Relaxed structures: Al0.4375Ga0.5625P/AlP on Al0.4375Ga0.5625P(001)

Each layer is strained to the substrate's lattice, and an alloy is one quasirandom cell.

A superlattice of the two layers (Al34Ga14P48), relaxed in r2SCAN:
96
Lattice="7.7032 0 0 0 7.7032 0 0 0 32.7925" pbc="T T T"
Al 0.001 3.853 0.678
Ga 3.853 3.853 0.681
Al 0.001 7.701 0.679
Ga 3.853 7.702 0.682
P 1.926 0.001 2.045
P 5.778 0 2.045
P 1.927 3.851 2.043
P 5.778 3.852 2.042
Al 1.928 1.928 3.408
Ga 5.773 1.927 3.408
Ga 1.929 5.776 3.407
Ga 5.774 5.776 3.406
P 3.852 1.927 4.772
P 7.702 1.926 4.769
P -0.001 5.779 4.766
P 3.852 5.777 4.769
Al 7.702 0 6.132
Ga 3.854 3.854 6.131
Ga 7.701 3.855 6.13
Ga 3.855 7.702 6.13
P 1.927 0 7.494
P 5.777 -0.001 7.497
P 1.928 3.852 7.495
P 5.776 3.851 7.497
Al 1.928 1.926 8.858
Al 5.775 1.925 8.862
Al 1.926 5.778 8.856
Ga 5.772 5.776 8.859
P 0 1.926 10.223
P 3.851 1.927 10.226
P 3.85 5.776 10.224
P 7.702 5.777 10.221
Al 0 3.854 11.586
Ga 3.854 3.854 11.592
Al 0 7.701 11.586
Ga 3.854 7.701 11.59
P 1.925 7.702 12.95
P 5.779 -0.001 12.951
P 1.925 3.852 12.95
P 5.779 3.852 12.952
Al 1.929 1.926 14.314
Ga 5.773 1.926 14.314
Ga 1.929 5.777 14.315
Ga 5.774 5.777 14.315
P 0 1.926 15.678
P 3.85 1.926 15.683
P -0.001 5.777 15.679
P 3.851 5.777 15.684
Al 3.853 0 17.047
Al 7.702 0 17.044
Al 3.853 3.851 17.047
Al 7.702 3.851 17.044
P 1.925 0 18.413
P 1.925 3.852 18.413
P 5.778 3.853 18.415
P 5.778 7.702 18.415
Al 1.926 1.926 19.783
Al 5.778 1.926 19.783
Al 1.926 5.777 19.783
Al 5.778 5.777 19.785
P 0 1.926 21.153
P 3.851 1.926 21.152
P 0 5.777 21.153
P 3.851 5.777 21.153
Al 0 0 22.522
Al 3.851 0 22.522
Al 0 3.851 22.522
Al 3.851 3.851 22.522
P 1.926 0 23.892
P 5.777 0 23.892
P 1.926 3.852 23.892
P 5.777 3.852 23.892
Al 1.926 1.926 25.261
Al 5.778 1.926 25.261
Al 1.926 5.777 25.261
Al 5.778 5.777 25.261
P 0 1.926 26.631
P 3.852 1.926 26.63
P 0 5.777 26.631
P 3.852 5.777 26.63
Al 0 0 28.001
Al 3.852 0 27.999
Al 0 3.852 28.001
Al 3.852 3.852 27.999
P 1.927 0 29.37
P 5.776 0.001 29.369
P 1.927 3.851 29.371
P 5.776 3.851 29.37
Al 1.926 1.926 30.74
Al 5.777 1.926 30.74
Al 1.926 5.778 30.739
Al 5.777 5.778 30.738
P 0 1.926 32.107
P 3.852 1.925 32.106
P 3.853 5.778 32.104
P 7.702 5.778 32.105
